Relaxed structures from a DFT study of these cases:
- interstitial Cl in Ta2N (P-31m)
- a neutral N vacancy in Ta2N (P-31m); the lowest of the inequivalent N sites
- Cl trapped at a vacancy of N in Ta2N (P-31m); the lowest of the inequivalent N sites
- a neutral Ta vacancy in Ta2N (P-31m)
- Cl trapped at a vacancy of Ta in Ta2N (P-31m)
- Cl migration by the interstitial mechanism in Ta2N (P-31m); at rest Cl takes a site of N and pushes that atom out

They can include metastable forms, forms that only their symmetry keeps from distorting, and reference structures, such as a clean host or a free molecule. Many lattices were held, and may come from another functional. Learned potentials proposed many of the starting structures, and made any amorphous part.

A perfect crystal (Ta2N), loosely relaxed in PBEsol with the lattice free:
{"group": "P-31m", "cell": {"a": 5.267, "c": 4.914}, "sites": [["N", "1a", 0, 0, 0], ["N", "2d", "1/3", "2/3", 0.5], ["Ta", "6k", 0, 0.3332, 0.2471]]}

A perfect crystal (Ta2N), loosely relaxed in RPBE with the lattice free:
{"group": "P-31m", "cell": {"a": 5.342, "c": 4.98}, "sites": [["N", "1a", 0, 0, 0], ["N", "2d", "1/3", "2/3", 0.5], ["Ta", "6k", 0, 0.3331, 0.2468]]}

A perfect crystal (Ta2N), loosely relaxed in r2SCAN+rVV10 with the lattice free:
{"group": "P-31m", "cell": {"a": 5.289, "c": 4.929}, "sites": [["N", "1a", 0, 0, 0], ["N", "2d", "1/3", "2/3", 0.5], ["Ta", "6k", 0, 0.3333, 0.2465]]}

A perfect crystal (Ta2N), loosely relaxed in r2SCAN with the lattice free:
{"group": "P-31m", "cell": {"a": 5.298, "c": 4.937}, "sites": [["N", "1a", 0, 0, 0], ["N", "2d", "1/3", "2/3", 0.5], ["Ta", "6k", 0, 0.3333, 0.7535]]}

A supercell (1 Cl, 36 N and 72 Ta atoms), relaxed in r2SCAN:
109
Lattice="-5.2978 9.176 4.9367 5.2978 9.176 -4.9367 -10.5956 0 -4.9367" pbc="T T T"
Ta -6.176 7.651 -8.659
Ta -3.526 9.164 -8.675
Ta -6.194 10.695 -8.698
N -5.29 6.129 -7.403
N -7.937 7.665 -7.394
N -2.655 7.652 -7.407
Ta -7.063 6.128 -6.151
Ta -4.422 7.663 -6.165
Ta -7.074 9.182 -6.16
Ta -4.414 10.721 -6.212
Ta -7.049 12.227 -6.211
Ta -1.782 9.18 -6.144
N -5.287 9.203 -4.954
N -7.93 13.742 -4.955
N -7.939 4.596 -4.948
N -2.676 4.607 -4.898
N -10.595 9.177 -4.936
N -0.001 9.176 -4.936
N -5.297 12.234 -4.926
Ta -8.813 3.052 -3.762
Ta -11.48 4.605 -3.761
Ta -6.282 10.648 -3.764
Ta -3.429 12.175 -3.765
Ta -6.18 13.88 -3.764
Ta -6.181 1.539 -3.725
Ta -3.547 3.072 -3.664
Ta -6.185 4.589 -3.723
Ta -0.889 4.591 -3.697
Ta -8.821 6.128 -3.738
Ta -3.541 6.12 -3.702
Ta 1.787 6.125 -3.663
Ta -11.486 7.641 -3.725
Ta -6.177 7.649 -3.721
Ta -0.868 7.634 -3.732
Ta -8.853 9.159 -3.707
Ta -3.516 9.159 -3.735
Ta 1.775 9.171 -3.725
Ta -11.496 10.699 -3.732
Ta -0.855 10.693 -3.707
Ta -8.852 12.23 -3.735
Ta 1.753 12.236 -3.738
Ta -11.47 13.771 -3.702
Ta -0.885 13.766 -3.723
Ta -8.83 15.289 -3.722
Ta -3.524 15.314 -3.735
Ta -6.183 16.852 -3.707
N -10.595 3.058 -2.585
N -7.947 1.517 -2.486
N -2.652 1.525 -2.458
N -5.317 3.057 -2.459
N 0.001 3.058 -2.459
N -10.584 6.122 -2.486
N -5.311 6.118 -2.467
N -0.001 6.123 -2.459
N -13.233 7.63 -2.458
N -7.948 7.638 -2.47
N -2.643 7.639 -2.472
N -13.239 10.704 -2.459
N -7.964 10.673 -2.463
N -2.613 10.706 -2.464
N 2.64 10.712 -2.486
N -10.604 12.232 -2.472
N 0.009 12.238 -2.471
N -5.316 15.324 -2.464
N 0.007 15.281 -2.467
Cl -5.293 12.236 -2.257
Ta -9.725 4.58 -1.275
Ta -4.42 1.529 -1.209
Ta -7.062 3.046 -1.225
Ta -1.766 3.06 -1.217
Ta -4.423 4.582 -1.216
Ta 0.885 4.588 -1.217
Ta -12.35 6.124 -1.224
Ta -7.074 6.102 -1.229
Ta -1.765 6.113 -1.221
Ta -9.707 7.631 -1.207
Ta -4.407 7.611 -1.2
Ta 0.886 7.652 -1.208
Ta -7.059 9.137 -1.198
Ta -12.358 9.171 -1.208
Ta -1.717 9.15 -1.249
Ta -9.758 10.676 -1.248
Ta 0.894 10.718 -1.207
Ta -12.365 12.237 -1.221
Ta -1.734 12.259 -1.199
Ta -9.745 13.775 -1.2
Ta 0.901 13.762 -1.229
Ta -7.1 15.309 -1.199
Ta -1.738 15.318 -1.2
Ta -4.417 16.878 -1.249
Ta -4.227 10.554 -1.065
Ta -7.285 12.145 -1.066
Ta -4.379 14.004 -1.064
N -7.974 4.584 -0.019
N -2.659 4.59 -0.011
N -5.3 9.14 0.04
N -10.594 9.175 0.001
N -2.617 13.78 0.04
Ta -3.53 6.112 1.214
Ta -6.178 7.636 1.234
Ta -8.825 9.194 1.205
Ta -6.179 10.697 1.24
Ta -3.525 12.239 1.24
Ta -3.535 9.155 1.274
N -7.944 7.655 2.465
Ta -4.405 7.641 3.722
Ta -7.06 9.178 3.716
Ta -4.415 10.704 3.72
N -5.294 9.166 4.926

A supercell (1 Cl, 36 N and 72 Ta atoms), relaxed in r2SCAN:
109
Lattice="-5.2978 9.176 4.9367 5.2978 9.176 -4.9367 -10.5956 0 -4.9367" pbc="T T T"
Ta -6.266 7.5 -8.887
Ta -3.364 9.174 -8.887
Ta -6.267 10.85 -8.888
N -5.299 6.182 -7.405
N -7.89 7.678 -7.404
N -2.707 7.678 -7.405
Cl -5.299 9.176 -7.406
N -7.891 10.672 -7.404
N -2.706 10.672 -7.405
N -5.299 12.168 -7.405
Ta -7.074 6.1 -6.201
Ta -1.748 9.175 -6.201
Ta -7.074 12.251 -6.202
Ta -4.332 7.5 -5.921
Ta -7.232 9.176 -5.922
Ta -4.332 10.852 -5.921
N -7.947 4.587 -4.936
N -2.646 4.582 -4.922
N -10.602 9.175 -4.922
N -0.001 9.175 -4.936
N -7.947 13.764 -4.936
N -2.647 13.768 -4.922
N -5.298 9.175 -4.777
Ta -6.164 1.53 -3.717
Ta -8.821 3.074 -3.671
Ta -3.545 3.054 -3.722
Ta -11.486 4.604 -3.718
Ta -6.179 4.597 -3.733
Ta -0.874 4.596 -3.722
Ta -8.823 6.122 -3.733
Ta -3.512 6.082 -3.679
Ta 1.755 6.102 -3.718
Ta -11.476 7.633 -3.722
Ta -0.892 7.649 -3.733
Ta -8.87 9.175 -3.678
Ta 1.746 9.175 -3.671
Ta -11.476 10.718 -3.722
Ta -0.893 10.702 -3.733
Ta -8.823 12.228 -3.733
Ta 1.755 12.249 -3.718
Ta -3.512 12.269 -3.679
Ta -11.486 13.747 -3.718
Ta -6.179 13.754 -3.734
Ta -0.874 13.754 -3.723
Ta -8.821 15.276 -3.671
Ta -3.545 15.297 -3.723
Ta -6.164 16.82 -3.718
Ta -6.185 7.64 -3.626
Ta -3.526 9.176 -3.627
Ta -6.185 10.711 -3.626
N -5.29 3.063 -2.468
N -10.596 6.126 -2.468
N -0.009 6.112 -2.468
N -10.595 12.225 -2.468
N -0.009 12.239 -2.468
N -5.29 15.288 -2.468
N -5.301 6.098 -2.443
N -7.962 7.634 -2.443
N -2.631 7.64 -2.443
N -7.962 10.717 -2.443
N -2.632 10.711 -2.443
N -5.301 12.253 -2.443
Ta -1.787 3.093 -1.257
Ta -12.322 9.176 -1.257
Ta -1.787 15.258 -1.257
Ta -4.407 1.526 -1.202
Ta -7.054 3.073 -1.218
Ta -9.706 4.604 -1.218
Ta -4.425 4.578 -1.213
Ta 0.881 4.579 -1.202
Ta -12.369 6.123 -1.202
Ta -7.064 6.116 -1.194
Ta -1.754 6.121 -1.214
Ta -9.716 7.633 -1.213
Ta -4.411 7.639 -1.2
Ta 0.864 7.644 -1.217
Ta -7.072 9.175 -1.2
Ta -1.765 9.176 -1.194
Ta -9.716 10.718 -1.213
Ta -4.411 10.712 -1.2
Ta 0.864 10.707 -1.218
Ta -12.368 12.228 -1.202
Ta -7.064 12.235 -1.194
Ta -1.754 12.23 -1.213
Ta -9.706 13.747 -1.218
Ta -4.425 13.773 -1.214
Ta 0.881 13.773 -1.203
Ta -7.054 15.278 -1.218
Ta -4.407 16.825 -1.202
N -2.652 4.592 -0.014
N -10.591 9.175 -0.014
N -5.298 9.176 0.001
N -2.652 13.759 -0.014
Ta -3.532 6.116 1.195
Ta -6.185 7.639 1.201
Ta -8.831 9.176 1.195
Ta -3.524 9.175 1.201
Ta -6.186 10.712 1.201
Ta -3.532 12.235 1.195
N -5.295 6.098 2.443
N -7.966 7.639 2.444
N -2.634 7.634 2.444
N -7.966 10.712 2.444
N -2.635 10.717 2.444
N -5.295 12.253 2.444
Ta -4.412 7.64 3.627
Ta -7.071 9.175 3.627
Ta -4.412 10.711 3.628
N -5.299 9.175 4.777

A supercell (1 Cl, 36 N and 72 Ta atoms), relaxed in r2SCAN:
109
Lattice="-5.2978 9.176 4.9367 5.2978 9.176 -4.9367 -10.5956 0 -4.9367" pbc="T T T"
Ta -6.182 7.639 -8.671
Ta -3.525 9.14 -8.698
Ta -6.193 10.681 -8.72
N -5.29 6.121 -7.404
N -2.657 7.641 -7.405
N -7.936 7.663 -7.404
Ta -4.415 10.565 -6.357
Ta -7.184 12.304 -6.356
Ta -7.062 6.129 -6.172
Ta -4.419 7.649 -6.154
Ta -1.758 9.169 -6.159
Ta -7.102 9.193 -6.13
N -7.929 4.598 -4.964
N -2.666 4.598 -4.908
N -10.594 9.176 -4.936
N -5.297 9.218 -4.937
N -0.002 9.176 -4.936
Cl -5.297 12.236 -4.937
N -7.91 13.742 -4.935
N -2.685 13.743 -4.936
Ta -8.804 3.058 -3.785
Ta -11.492 4.61 -3.785
Ta -8.803 6.14 -3.762
Ta 1.733 12.246 -3.761
Ta -6.178 1.53 -3.728
Ta -3.538 3.065 -3.698
Ta -6.174 4.589 -3.734
Ta -0.885 4.591 -3.706
Ta -3.534 6.129 -3.7
Ta 1.775 6.118 -3.698
Ta -11.482 7.648 -3.728
Ta -6.176 7.649 -3.718
Ta -0.873 7.653 -3.714
Ta -8.837 9.169 -3.714
Ta -3.493 9.193 -3.743
Ta 1.766 9.171 -3.729
Ta -11.476 10.692 -3.713
Ta -0.872 10.7 -3.713
Ta -8.834 12.192 -3.742
Ta -11.467 13.758 -3.7
Ta -0.888 13.766 -3.718
Ta -8.83 15.287 -3.718
Ta -3.567 15.317 -3.743
Ta -6.182 16.832 -3.714
Ta -6.18 10.566 -3.515
Ta -3.41 12.302 -3.516
Ta -6.303 13.833 -3.514
N -10.595 3.058 -2.622
N -7.921 1.515 -2.519
N -2.655 1.525 -2.468
N -5.319 3.058 -2.467
N 0 3.058 -2.468
N -10.597 6.146 -2.519
N -5.305 6.121 -2.468
N 0 6.125 -2.468
N -13.234 7.628 -2.467
N -7.938 7.641 -2.468
N -2.659 7.664 -2.469
N -13.238 10.7 -2.468
N 2.624 10.69 -2.518
N -10.575 12.234 -2.469
N 0 12.244 -2.468
N 0 15.284 -2.468
N -2.659 16.804 -2.469
N -7.971 10.691 -2.417
N -2.624 10.689 -2.417
N -5.297 15.321 -2.417
N -5.297 12.234 -2.313
Ta -9.592 4.66 -1.42
Ta -4.417 1.517 -1.222
Ta -7.06 3.016 -1.192
Ta -1.771 3.058 -1.229
Ta -4.426 4.582 -1.236
Ta 0.886 4.591 -1.23
Ta -12.327 6.141 -1.192
Ta -7.064 6.111 -1.218
Ta -1.775 6.119 -1.237
Ta -4.413 7.639 -1.202
Ta -9.711 7.657 -1.223
Ta 0.873 7.654 -1.222
Ta -7.069 9.14 -1.175
Ta -12.35 9.18 -1.222
Ta -1.766 9.172 -1.207
Ta -9.716 10.707 -1.207
Ta -4.402 10.681 -1.151
Ta 0.873 10.701 -1.222
Ta -12.356 12.241 -1.237
Ta -7.09 12.234 -1.151
Ta -1.732 12.246 -1.174
Ta -9.719 13.765 -1.201
Ta 0.888 13.766 -1.218
Ta -7.091 15.316 -1.174
Ta -1.761 15.298 -1.201
Ta -4.412 16.824 -1.208
Ta -4.402 13.786 -1.15
N -2.667 4.597 -0.027
N -10.596 9.173 0
N -5.298 9.155 0.028
N -2.63 13.773 0.028
Ta -3.537 6.122 1.203
Ta -6.191 7.639 1.237
Ta -8.841 9.18 1.223
Ta -3.535 9.167 1.238
Ta -6.183 10.7 1.23
Ta -3.527 12.234 1.231
Ta -4.405 7.638 3.701
Ta -7.061 9.167 3.7
Ta -4.412 10.7 3.708
N -5.297 9.155 4.91

A supercell (1 Cl, 36 N and 72 Ta atoms), relaxed in r2SCAN:
109
Lattice="-5.2978 9.176 4.9367 5.2978 9.176 -4.9367 -10.5956 0 -4.9367" pbc="T T T"
Ta -6.171 7.652 -8.659
Ta -6.171 10.701 -8.659
Ta -3.524 9.176 -8.634
N -5.304 6.116 -7.406
N -7.948 7.643 -7.402
N -7.948 10.71 -7.402
Ta -1.166 9.176 -6.593
Ta -7.077 6.096 -6.171
Ta -4.466 7.634 -6.154
Ta -7.112 9.176 -6.152
Ta -4.467 10.72 -6.154
Ta -7.077 12.257 -6.171
Cl -2.788 9.179 -5.075
N -5.412 9.177 -4.963
N -7.959 4.586 -4.945
N -2.648 4.606 -4.938
N 0.07 9.177 -4.869
N -2.649 13.746 -4.938
N -7.959 13.767 -4.944
Ta -6.148 1.585 -3.813
Ta -6.148 16.767 -3.813
Ta -8.827 3.053 -3.729
Ta -3.519 3.069 -3.715
Ta -11.473 4.577 -3.708
Ta -6.197 4.586 -3.716
Ta -0.879 4.588 -3.735
Ta -8.856 6.108 -3.731
Ta -3.522 6.105 -3.68
Ta 1.781 6.094 -3.698
Ta -11.484 7.645 -3.721
Ta -6.275 7.576 -3.743
Ta -0.84 7.626 -3.711
Ta -8.86 9.177 -3.702
Ta 1.809 9.176 -3.712
Ta -11.483 10.708 -3.721
Ta -0.839 10.727 -3.711
Ta -6.275 10.777 -3.743
Ta -8.856 12.245 -3.731
Ta -3.523 12.248 -3.68
Ta 1.78 12.259 -3.698
Ta -11.473 13.776 -3.707
Ta -6.197 13.767 -3.716
Ta -0.879 13.765 -3.735
Ta -8.827 15.3 -3.729
Ta -3.519 15.284 -3.715
Ta -4.099 9.176 -3.264
N -7.911 1.515 -2.473
N -10.602 3.061 -2.47
N -5.276 3.067 -2.482
N 0 3.065 -2.464
N -10.595 6.112 -2.467
N 0.001 6.121 -2.466
N -13.244 7.648 -2.466
N -7.959 7.64 -2.453
N -2.681 7.666 -2.486
N -13.244 10.705 -2.466
N -7.959 10.713 -2.452
N -2.682 10.687 -2.486
N -10.595 12.241 -2.467
N 0.001 12.232 -2.466
N -5.276 15.286 -2.482
N 0 15.287 -2.464
N -7.911 16.838 -2.473
N -5.322 6.108 -2.45
N -5.322 12.245 -2.45
Ta -4.314 1.599 -1.178
Ta -7.071 3.054 -1.25
Ta -1.739 3.073 -1.202
Ta -9.717 4.588 -1.199
Ta -4.4 4.588 -1.218
Ta 0.878 4.602 -1.227
Ta -12.371 6.106 -1.233
Ta -7.076 6.105 -1.212
Ta -1.77 6.128 -1.211
Ta -9.704 7.641 -1.239
Ta 0.871 7.654 -1.211
Ta -12.355 9.176 -1.24
Ta -7.034 9.176 -1.21
Ta -1.77 9.177 -1.242
Ta -9.704 10.712 -1.239
Ta 0.871 10.699 -1.211
Ta -12.371 12.246 -1.233
Ta -7.075 12.248 -1.212
Ta -1.77 12.225 -1.211
Ta -9.716 13.765 -1.199
Ta -4.4 13.765 -1.218
Ta 0.878 13.751 -1.227
Ta -7.071 15.299 -1.249
Ta -1.739 15.28 -1.202
Ta -4.314 16.753 -1.178
Ta -4.44 7.591 -1.125
Ta -4.44 10.761 -1.125
N -10.582 9.176 -0.06
N -2.638 4.593 0.009
N -15.879 9.176 0.002
N -0.015 9.176 0
N -2.638 13.76 0.009
N -5.308 9.176 0.061
Ta -3.521 6.107 1.237
Ta -6.187 7.642 1.244
Ta -8.855 9.176 1.212
Ta -3.534 9.176 1.241
Ta -6.186 10.711 1.244
Ta -3.521 12.246 1.237
N -7.934 7.643 2.46
N -7.934 10.71 2.46
Ta -4.408 7.644 3.725
Ta -7.03 9.176 3.703
Ta -4.408 10.709 3.725

A supercell (1 Cl, 36 N and 72 Ta atoms), relaxed in r2SCAN:
109
Lattice="-5.2978 9.176 4.9367 5.2978 9.176 -4.9367 -10.5956 0 -4.9367" pbc="T T T"
Ta -6.182 7.659 -8.662
Ta -3.546 9.184 -8.66
Ta -6.182 10.711 -8.63
N -5.302 6.116 -7.406
N -7.944 7.649 -7.404
N -2.648 7.651 -7.404
N -7.947 10.74 -7.391
N -5.331 12.26 -7.397
Ta -7.376 12.721 -6.607
Ta -7.077 6.093 -6.175
Ta -4.395 7.611 -6.158
Ta -7.064 9.126 -6.152
Ta -1.742 9.177 -6.172
Ta -4.383 10.676 -6.167
N -5.264 9.108 -4.993
N -7.945 4.576 -4.947
N -10.58 9.185 -4.936
N 0.006 9.17 -4.943
Cl -6.513 11.607 -4.873
N -7.998 13.848 -4.897
N -2.665 13.756 -4.935
Ta -11.45 4.639 -3.811
Ta -6.193 7.521 -3.753
Ta -3.428 9.13 -3.756
Ta 1.699 12.227 -3.814
Ta -6.197 1.528 -3.71
Ta -8.839 3.057 -3.73
Ta -3.533 3.052 -3.724
Ta -6.179 4.558 -3.734
Ta -0.879 4.585 -3.723
Ta -8.824 6.105 -3.717
Ta -3.517 6.091 -3.702
Ta 1.774 6.128 -3.705
Ta -0.861 7.632 -3.731
Ta -11.475 7.663 -3.72
Ta -8.828 9.184 -3.691
Ta 1.772 9.185 -3.724
Ta -11.479 10.707 -3.735
Ta -0.877 10.691 -3.716
Ta -8.861 12.265 -3.728
Ta -3.531 12.251 -3.673
Ta -11.503 13.764 -3.7
Ta -6.195 13.823 -3.702
Ta -0.901 13.769 -3.72
Ta -8.852 15.334 -3.717
Ta -3.538 15.299 -3.738
Ta -6.17 16.848 -3.7
Ta -5.91 10.178 -3.271
N -7.947 1.528 -2.471
N -2.65 1.53 -2.468
N -5.306 3.055 -2.47
N -0.002 3.058 -2.468
N -10.604 6.141 -2.485
N -5.297 6.104 -2.457
N 0.003 6.121 -2.47
N -7.947 7.622 -2.453
N -2.642 7.641 -2.458
N -13.239 10.707 -2.468
N -7.914 10.688 -2.474
N -2.635 10.688 -2.452
N -10.589 12.238 -2.473
N -5.29 12.196 -2.461
N -0.023 12.249 -2.484
N -5.298 15.305 -2.459
N -2.657 16.82 -2.466
Ta -9.692 4.588 -1.265
Ta -4.422 1.515 -1.234
Ta -7.063 3.054 -1.197
Ta -1.769 3.062 -1.24
Ta -4.426 4.591 -1.243
Ta 0.895 4.585 -1.235
Ta -7.068 6.102 -1.218
Ta -1.767 6.127 -1.242
Ta -12.348 6.229 -1.186
Ta 0.881 7.644 -1.201
Ta -9.723 7.662 -1.22
Ta -4.431 7.671 -1.211
Ta -12.365 9.204 -1.205
Ta -1.752 9.171 -1.218
Ta -9.703 10.707 -1.211
Ta 0.883 10.699 -1.247
Ta -12.347 12.237 -1.231
Ta -7.059 12.231 -1.241
Ta -1.777 12.247 -1.219
Ta -9.703 13.758 -1.213
Ta -4.42 13.762 -1.202
Ta 0.768 13.814 -1.189
Ta -7.066 15.283 -1.211
Ta -1.79 15.312 -1.202
Ta -4.424 16.814 -1.224
Ta -7.105 9.122 -1.118
Ta -4.355 10.703 -1.123
N -2.658 4.598 -0.061
N -0.009 0.013 0.001
N -10.6 9.188 0.008
N -7.941 13.752 0
N -2.657 13.773 0.011
N -5.294 9.164 0.063
Ta -3.518 6.091 1.212
Ta -6.184 7.637 1.244
Ta -8.847 9.18 1.235
Ta -3.524 9.172 1.242
Ta -6.18 10.701 1.242
Ta -3.528 12.248 1.236
N -5.311 6.126 2.456
N -2.649 7.658 2.457
Ta -4.429 7.674 3.703
Ta -7.07 9.181 3.724
Ta -4.416 10.711 3.723

A supercell (1 Cl, 36 N and 72 Ta atoms), relaxed in r2SCAN:
109
Lattice="-5.2978 9.176 4.9367 5.2978 9.176 -4.9367 -10.5956 0 -4.9367" pbc="T T T"
Ta -6.182 7.659 -8.661
Ta -3.544 9.182 -8.661
Ta -6.179 10.713 -8.631
N -5.301 6.117 -7.405
N -7.941 7.655 -7.4
N -2.646 7.65 -7.405
N -7.946 10.74 -7.396
Ta -7.389 12.716 -6.601
Ta -7.076 6.097 -6.174
Ta -4.394 7.614 -6.158
Ta -1.741 9.177 -6.172
Ta -4.375 10.67 -6.178
Ta -7.062 9.135 -6.144
N -5.262 9.105 -4.986
N -7.943 4.579 -4.949
N -10.581 9.186 -4.936
N 0.007 9.17 -4.942
Cl -6.399 11.603 -4.934
N -7.992 13.834 -4.888
N -2.663 13.758 -4.937
Ta -11.454 4.642 -3.811
Ta -3.432 9.136 -3.755
Ta 1.698 12.226 -3.816
Ta -6.194 1.529 -3.713
Ta -8.834 3.058 -3.736
Ta -3.531 3.053 -3.724
Ta -6.177 4.56 -3.735
Ta -0.879 4.586 -3.722
Ta -8.825 6.107 -3.719
Ta -3.515 6.094 -3.703
Ta 1.774 6.13 -3.703
Ta -6.193 7.524 -3.749
Ta -0.862 7.634 -3.729
Ta -11.476 7.664 -3.719
Ta -8.828 9.183 -3.695
Ta 1.772 9.187 -3.723
Ta -11.48 10.705 -3.733
Ta -0.876 10.692 -3.716
Ta -8.865 12.26 -3.729
Ta -3.52 12.259 -3.664
Ta -11.504 13.766 -3.698
Ta -6.193 13.819 -3.695
Ta -0.898 13.771 -3.719
Ta -8.85 15.331 -3.715
Ta -3.538 15.3 -3.74
Ta -6.169 16.847 -3.701
Ta -5.926 10.186 -3.272
N -7.938 1.528 -2.478
N -2.65 1.53 -2.468
N -10.623 3.089 -2.475
N -5.305 3.056 -2.471
N -0.001 3.059 -2.468
N -10.605 6.141 -2.485
N -5.295 6.105 -2.457
N 0.003 6.123 -2.469
N -7.948 7.622 -2.453
N -2.643 7.644 -2.458
N -13.24 10.707 -2.467
N -7.917 10.691 -2.477
N -2.635 10.688 -2.451
N -10.587 12.238 -2.473
N -5.286 12.2 -2.46
N -0.023 12.249 -2.484
N -5.296 15.304 -2.458
N -2.656 16.82 -2.465
Ta -9.687 4.59 -1.272
Ta -4.421 1.516 -1.234
Ta -7.062 3.053 -1.196
Ta -1.769 3.063 -1.241
Ta -4.425 4.592 -1.244
Ta 0.895 4.587 -1.236
Ta -7.067 6.104 -1.217
Ta -1.767 6.128 -1.242
Ta -12.347 6.225 -1.182
Ta 0.881 7.648 -1.203
Ta -9.722 7.662 -1.22
Ta -4.431 7.672 -1.21
Ta -12.363 9.203 -1.207
Ta -1.752 9.172 -1.217
Ta -9.701 10.708 -1.213
Ta 0.888 10.706 -1.241
Ta -12.347 12.238 -1.233
Ta -7.058 12.235 -1.242
Ta -1.774 12.247 -1.218
Ta -9.704 13.759 -1.212
Ta -4.418 13.764 -1.2
Ta 0.768 13.817 -1.187
Ta -7.066 15.283 -1.212
Ta -1.79 15.313 -1.201
Ta -4.424 16.814 -1.223
Ta -7.106 9.124 -1.12
Ta -4.358 10.703 -1.125
N -2.659 4.598 -0.061
N -0.008 0.013 0.001
N -10.599 9.187 0.006
N -7.941 13.753 0
N -2.656 13.774 0.013
N -5.295 9.165 0.062
Ta -3.519 6.093 1.211
Ta -6.184 7.638 1.245
Ta -8.846 9.18 1.235
Ta -3.525 9.172 1.243
Ta -6.18 10.703 1.242
Ta -3.528 12.248 1.236
N -5.309 6.129 2.458
N -2.65 7.656 2.459
Ta -4.428 7.675 3.704
Ta -7.07 9.182 3.724
Ta -4.416 10.712 3.723

A supercell (1 Cl, 36 N and 72 Ta atoms), relaxed in r2SCAN:
109
Lattice="-5.2978 9.176 4.9367 5.2978 9.176 -4.9367 -10.5956 0 -4.9367" pbc="T T T"
Ta -3.539 9.024 -8.752
Ta -6.304 10.62 -8.752
Ta -6.204 7.601 -8.671
N -2.716 10.462 -7.604
N -5.471 12.052 -7.604
Ta -4.534 10.495 -6.356
Ta -7.078 6.088 -6.158
Ta -4.422 7.595 -6.155
Ta -7.1 9.141 -6.155
Ta -1.78 9.183 -6.166
Ta -7.046 12.223 -6.166
N -5.315 9.142 -4.955
N -7.959 4.561 -4.933
N -2.64 4.593 -4.935
N -10.591 9.184 -4.935
N -0.01 9.184 -4.929
N -7.93 13.757 -4.928
N -2.596 13.85 -4.758
Ta -8.924 2.89 -3.926
Ta -3.531 9.21 -3.763
Ta -6.148 10.721 -3.763
Ta -3.496 3.056 -3.72
Ta -6.17 4.575 -3.735
Ta -0.881 4.596 -3.723
Ta -8.842 6.118 -3.735
Ta -3.514 6.14 -3.731
Ta 1.753 6.111 -3.716
Ta -6.181 7.641 -3.72
Ta -0.895 7.645 -3.717
Ta -11.495 7.674 -3.72
Ta 1.73 9.146 -3.688
Ta -8.814 9.2 -3.731
Ta -11.468 10.709 -3.723
Ta -0.863 10.685 -3.661
Ta -8.821 12.221 -3.717
Ta 1.71 12.231 -3.749
Ta -11.473 13.747 -3.716
Ta -6.204 13.768 -3.661
Ta -8.833 15.245 -3.688
Ta -6.151 16.769 -3.749
Ta -6.175 1.504 -3.642
Ta -11.499 4.578 -3.642
Ta -3.502 12.28 -3.634
Ta -0.856 13.81 -3.568
Ta -3.501 15.336 -3.567
N -5.216 3.082 -2.515
N -5.292 6.135 -2.479
N -0.004 6.128 -2.467
N -10.611 6.198 -2.516
N 2.634 7.618 -2.464
N -7.93 7.658 -2.479
N -2.651 7.657 -2.472
N -7.932 10.707 -2.472
N -2.649 10.697 -2.456
N 2.622 10.705 -2.473
N -10.58 12.234 -2.467
N -5.3 12.227 -2.456
N -10.609 15.264 -2.464
N -7.929 16.796 -2.473
N 0.016 12.235 -2.404
N -5.301 15.305 -2.404
Cl -8.66 3.349 -1.669
Ta 0.893 4.583 -1.25
Ta -4.286 4.658 -1.275
Ta -9.712 7.791 -1.275
Ta -12.366 12.239 -1.25
Ta -4.345 1.509 -1.206
Ta -1.72 3.063 -1.199
Ta -1.74 6.137 -1.198
Ta -12.41 6.165 -1.206
Ta -7.029 6.172 -1.172
Ta 0.878 7.634 -1.198
Ta -4.398 7.677 -1.222
Ta -12.376 9.215 -1.199
Ta -7.041 9.204 -1.222
Ta -1.763 9.182 -1.219
Ta -9.704 10.735 -1.198
Ta -4.407 10.714 -1.214
Ta 0.888 10.706 -1.206
Ta -7.055 12.238 -1.219
Ta -1.77 12.231 -1.192
Ta -9.717 13.751 -1.198
Ta -4.412 13.756 -1.192
Ta 0.891 13.771 -1.169
Ta -7.061 15.295 -1.206
Ta -1.759 15.3 -1.173
Ta -4.408 16.83 -1.169
Ta -6.535 3.204 -0.859
Ta -9.847 5.118 -0.858
N -2.612 4.595 0.026
N -10.604 9.21 0.026
N -5.29 9.184 -0.003
N -2.647 13.762 0.014
N -0.028 18.298 -0.046
Ta -3.534 6.139 1.196
Ta -6.166 7.666 1.228
Ta -8.805 9.182 1.196
Ta -3.53 9.19 1.208
Ta -6.166 10.712 1.208
Ta -3.531 12.232 1.221
N -5.26 6.147 2.507
N -7.935 7.692 2.507
N -2.653 7.675 2.454
N -7.916 10.714 2.454
N -2.646 10.704 2.452
N -5.296 12.234 2.452
Ta -4.417 7.636 3.687
Ta -7.067 9.166 3.687
Ta -4.435 10.665 3.67
